Relaxed point defects in Pt3Ag2 (Cmcm)

Each is one defect in a periodic cell, named by the atoms that it adds and removes. Nearby atoms may have rearranged, and its site needn't be the most stable one. Unless it was free, the lattice is the bulk crystal's, which may come from another functional.

One interstitial B atom (Ag80BPt120), relaxed in r2SCAN with the lattice free:
201
Lattice="6.9128 -4.7691 0 13.8256 0 0 0 0 48.3464" pbc="T T T"
Pt 2.767 -0.003 0.01
Pt 5.532 -0.003 0.01
Pt 8.297 -0.003 0.011
Pt 11.062 -0.003 0.01
Pt 13.827 -0.003 0.01
Ag 4.149 -2.204 1.211
Ag 6.914 -2.204 1.211
Ag 9.679 -2.204 1.211
Ag 12.444 -2.204 1.211
Ag 15.21 -2.203 1.211
Pt 8.297 -4.404 2.415
Pt 11.062 -4.404 2.415
Pt 13.827 -4.404 2.414
Pt 16.592 -4.404 2.414
Pt 19.357 -4.404 2.415
Ag 2.766 -1.838 3.613
Ag 5.532 -1.838 3.613
Ag 8.297 -1.838 3.613
Ag 11.062 -1.838 3.613
Ag 13.827 -1.838 3.613
Pt 6.914 -4.041 4.816
Pt 9.679 -4.041 4.816
Pt 12.445 -4.041 4.816
Pt 15.21 -4.041 4.817
Pt 17.974 -4.041 4.816
Ag 4.149 -1.475 6.014
Ag 6.914 -1.475 6.014
Ag 9.679 -1.475 6.014
Ag 12.444 -1.475 6.014
Ag 15.21 -1.474 6.014
Pt 5.532 -3.676 7.209
Pt 8.297 -3.676 7.209
Pt 11.062 -3.676 7.209
Pt 13.827 -3.676 7.208
Pt 16.592 -3.676 7.208
Ag 2.766 -1.121 8.405
Ag 5.532 -1.121 8.405
Ag 8.297 -1.121 8.405
Ag 11.062 -1.121 8.405
Ag 13.827 -1.121 8.405
Pt 6.914 -3.322 9.648
Pt 9.679 -3.322 9.648
Pt 12.445 -3.322 9.648
Pt 15.21 -3.322 9.648
Pt 17.974 -3.322 9.648
Pt 1.384 -0.719 10.777
Pt 4.149 -0.719 10.777
Pt 6.914 -0.718 10.777
Pt 9.679 -0.718 10.777
Pt 12.444 -0.719 10.777
Pt 5.533 -2.922 12.082
Pt 8.297 -2.922 12.082
Pt 11.061 -2.922 12.082
Pt 13.826 -2.92 12.082
Pt 16.593 -2.92 12.082
Pt 1.384 -0.719 13.386
Pt 4.149 -0.719 13.387
Pt 6.914 -0.718 13.386
Pt 9.679 -0.718 13.386
Pt 12.444 -0.719 13.387
Pt 6.914 -3.322 14.516
Pt 9.679 -3.322 14.516
Pt 12.445 -3.322 14.516
Pt 15.21 -3.322 14.516
Pt 17.974 -3.322 14.516
Ag 2.766 -1.121 15.759
Ag 5.532 -1.121 15.758
Ag 8.297 -1.121 15.758
Ag 11.062 -1.121 15.758
Ag 13.827 -1.121 15.759
Pt 5.532 -3.676 16.955
Pt 8.297 -3.676 16.955
Pt 11.062 -3.676 16.955
Pt 13.827 -3.676 16.955
Pt 16.592 -3.676 16.955
Ag 4.149 -1.475 18.149
Ag 6.914 -1.475 18.149
Ag 9.679 -1.475 18.149
Ag 12.444 -1.475 18.149
Ag 15.21 -1.474 18.149
Pt 6.914 -4.041 19.348
Pt 9.679 -4.041 19.348
Pt 12.445 -4.041 19.348
Pt 15.21 -4.041 19.347
Pt 17.974 -4.041 19.348
Ag 2.766 -1.838 20.55
Ag 5.532 -1.838 20.55
Ag 8.297 -1.838 20.55
Ag 11.062 -1.838 20.55
Ag 13.827 -1.838 20.55
Pt 8.297 -4.404 21.748
Pt 11.062 -4.404 21.749
Pt 13.827 -4.404 21.749
Pt 16.592 -4.404 21.749
Pt 19.357 -4.404 21.749
Ag 4.149 -2.204 22.953
Ag 6.914 -2.204 22.953
Ag 9.679 -2.204 22.953
Ag 12.444 -2.204 22.953
Ag 15.21 -2.203 22.953
Pt 2.767 -0.003 24.154
Pt 5.532 -0.003 24.154
Pt 8.297 -0.003 24.153
Pt 11.062 -0.003 24.154
Pt 13.827 -0.003 24.154
Ag 5.532 -2.571 25.354
Ag 8.297 -2.571 25.353
Ag 11.062 -2.571 25.354
Ag 13.827 -2.57 25.353
Ag 16.592 -2.57 25.353
Pt 1.384 -0.37 26.557
Pt 4.149 -0.37 26.557
Pt 6.914 -0.369 26.556
Pt 9.679 -0.369 26.556
Pt 12.444 -0.37 26.557
Ag 6.915 -2.937 27.756
Ag 9.679 -2.937 27.756
Ag 12.444 -2.936 27.755
Ag 15.21 -2.936 27.755
Ag 17.975 -2.936 27.755
Pt 2.767 -0.735 28.959
Pt 5.533 -0.733 28.958
Pt 8.297 -0.735 28.958
Pt 11.06 -0.733 28.958
Pt 13.826 -0.735 28.959
Ag 5.533 -3.301 30.155
Ag 8.297 -3.301 30.16
Ag 11.061 -3.301 30.155
Ag 13.827 -3.302 30.155
Ag 16.592 -3.302 30.155
Pt 4.146 -1.101 31.351
Pt 6.91 -1.1 31.354
Pt 9.683 -1.1 31.354
Pt 12.447 -1.101 31.351
Pt 15.21 -1.1 31.353
Ag 12.439 -3.656 32.545
Ag 17.98 -3.656 32.545
Ag 15.21 -3.649 32.546
Ag 6.911 -3.658 32.553
Ag 9.683 -3.658 32.553
Pt 8.297 -1.476 33.744
Pt 5.516 -1.452 33.787
Pt 11.077 -1.452 33.787
Pt 2.766 -1.431 33.795
Pt 13.827 -1.431 33.795
Pt 8.297 -4.036 34.935
Pt 11.061 -4.027 34.945
Pt 13.809 -3.993 34.918
Pt 16.61 -3.993 34.918
Pt 19.358 -4.027 34.945
Pt 4.157 -1.775 36.255
Pt 6.905 -1.835 36.255
Pt 9.689 -1.835 36.255
Pt 12.437 -1.775 36.255
Pt 15.21 -1.735 36.255
B 8.297 -0.169 36.255
Pt 8.297 -4.036 37.575
Pt 11.061 -4.027 37.565
Pt 13.809 -3.993 37.592
Pt 16.61 -3.993 37.592
Pt 19.358 -4.027 37.565
Pt 5.516 -1.452 38.723
Pt 11.077 -1.452 38.723
Pt 2.766 -1.431 38.715
Pt 13.827 -1.431 38.715
Pt 8.297 -1.476 38.766
Ag 6.911 -3.658 39.958
Ag 9.683 -3.658 39.958
Ag 12.439 -3.656 39.965
Ag 17.98 -3.656 39.965
Ag 15.21 -3.649 39.965
Pt 4.146 -1.101 41.159
Pt 6.91 -1.1 41.156
Pt 9.683 -1.1 41.156
Pt 12.447 -1.101 41.159
Pt 15.21 -1.1 41.157
Ag 5.533 -3.301 42.356
Ag 8.297 -3.301 42.35
Ag 11.061 -3.301 42.356
Ag 13.827 -3.302 42.355
Ag 16.592 -3.302 42.355
Pt 2.767 -0.735 43.551
Pt 5.533 -0.733 43.552
Pt 8.297 -0.735 43.552
Pt 11.06 -0.733 43.552
Pt 13.826 -0.735 43.551
Ag 6.915 -2.937 44.754
Ag 9.679 -2.937 44.754
Ag 12.444 -2.936 44.755
Ag 15.21 -2.936 44.755
Ag 17.975 -2.936 44.755
Pt 1.384 -0.37 45.953
Pt 4.149 -0.37 45.953
Pt 6.914 -0.369 45.954
Pt 9.679 -0.369 45.954
Pt 12.444 -0.37 45.953
Ag 5.532 -2.571 47.157
Ag 8.297 -2.571 47.157
Ag 11.062 -2.571 47.157
Ag 13.827 -2.57 47.157
Ag 16.592 -2.57 47.157
